Relaxed structures from a DFT study of the reaction Ni(CO)4* → Ni(CO)3* + CO* on Ni/Si-terminated NiSi(111) precovered with 5.2 Si per nm²

They can include metastable forms and reference structures, such as a clean host or a free molecule. Learned potentials proposed many of the starting structures, and made any amorphous part.

A slab (Ni42Si54), relaxed in rev-vdW-DF2 with the first 51 atoms held:
96
Lattice="12.2077 0 0 -3.6401 9.4845 0 0 0 27.5" pbc="T T F"
Si 10.925 0.632 6
Si 5.643 3.794 6
Si 0.36 6.955 6
Ni 10.224 2.833 6.214
Ni 4.942 5.995 6.214
Ni -0.341 9.156 6.214
Si 5.426 0.475 6.349
Si 0.144 3.637 6.349
Si 7.069 6.798 6.349
Si 1.746 1.488 6.425
Si 8.671 4.65 6.425
Si 3.389 7.811 6.425
Ni 3.874 2.291 6.56
Ni -1.409 5.453 6.56
Ni 5.516 8.614 6.56
Si 8.455 1.331 6.774
Si 3.172 4.492 6.774
Si -2.11 7.654 6.774
Ni 6.365 2.25 7.511
Ni 1.083 5.412 7.511
Ni 8.008 8.573 7.511
Ni -0.119 1.743 7.78
Ni 6.806 4.905 7.78
Ni 1.523 8.066 7.78
Si 9.998 2.662 8.517
Si 4.716 5.824 8.517
Si -0.567 8.985 8.517
Ni 2.372 1.702 8.731
Ni 9.297 4.863 8.731
Ni 4.015 8.025 8.731
Si 6.102 0.357 8.942
Si 4.499 2.505 8.866
Si 0.82 3.518 8.942
Si -0.783 5.667 8.866
Si 7.745 6.68 8.942
Si 6.142 8.828 8.866
Ni 8.229 1.16 9.077
Ni 2.947 4.321 9.077
Ni -2.336 7.483 9.077
Si 0.603 0.2 9.291
Si 7.528 3.361 9.291
Si 2.246 6.522 9.291
Ni 10.721 1.119 10.028
Ni 5.438 4.28 10.028
Ni 0.156 7.441 10.028
Ni 4.236 0.612 10.296
Ni -1.046 3.773 10.296
Ni 5.879 6.934 10.296
Si 2.147 1.531 11.033
Si 9.072 4.692 11.033
Si 3.789 7.854 11.033
Ni 6.704 0.552 11.241
Ni 1.448 3.73 11.238
Ni 8.338 6.873 11.302
Si 8.844 1.337 11.426
Si 3.589 4.501 11.412
Si -0.112 5.554 11.431
Si -1.724 7.692 11.389
Si 5.169 2.366 11.506
Ni 7.288 3.163 11.546
Si 6.789 8.7 11.476
Ni 0.36 0.018 11.591
Ni 2.038 6.331 11.594
Si -0.287 2.232 11.799
Si 6.585 5.377 11.82
Si 1.293 8.527 11.853
Ni 9.808 3.135 12.501
Ni 4.524 6.299 12.525
Ni -0.786 9.483 12.52
Ni -1.97 5.799 12.824
Ni 4.897 8.935 12.84
Ni 3.303 2.589 12.861
Si 6.472 0.363 13.563
Si 1.223 3.55 13.592
Si 7.938 3.531 13.72
Ni 0.47 5.698 13.692
Si 8.158 6.696 13.715
Ni 7.307 8.868 13.741
Ni 5.783 2.517 13.849
Si -2.753 9.459 13.943
Ni -0.523 1.917 14.033
Si 4.225 4.403 14.015
Si 2.62 6.217 13.964
Si -1.131 7.65 13.979
Si 9.506 1.251 14.097
Ni 6.337 5.175 14.101
Ni 1.08 8.234 14.165
Si -1.184 4.101 14.282
Si 4.071 0.962 14.383
Si 5.687 7.355 14.363
Si 1.915 1.835 15.084
Si 3.516 8.173 15.095
Si 9.805 5.806 15.4
Si 7.58 1.886 15.485
Si 7.594 4.436 15.928
Si 0.012 6.628 15.87
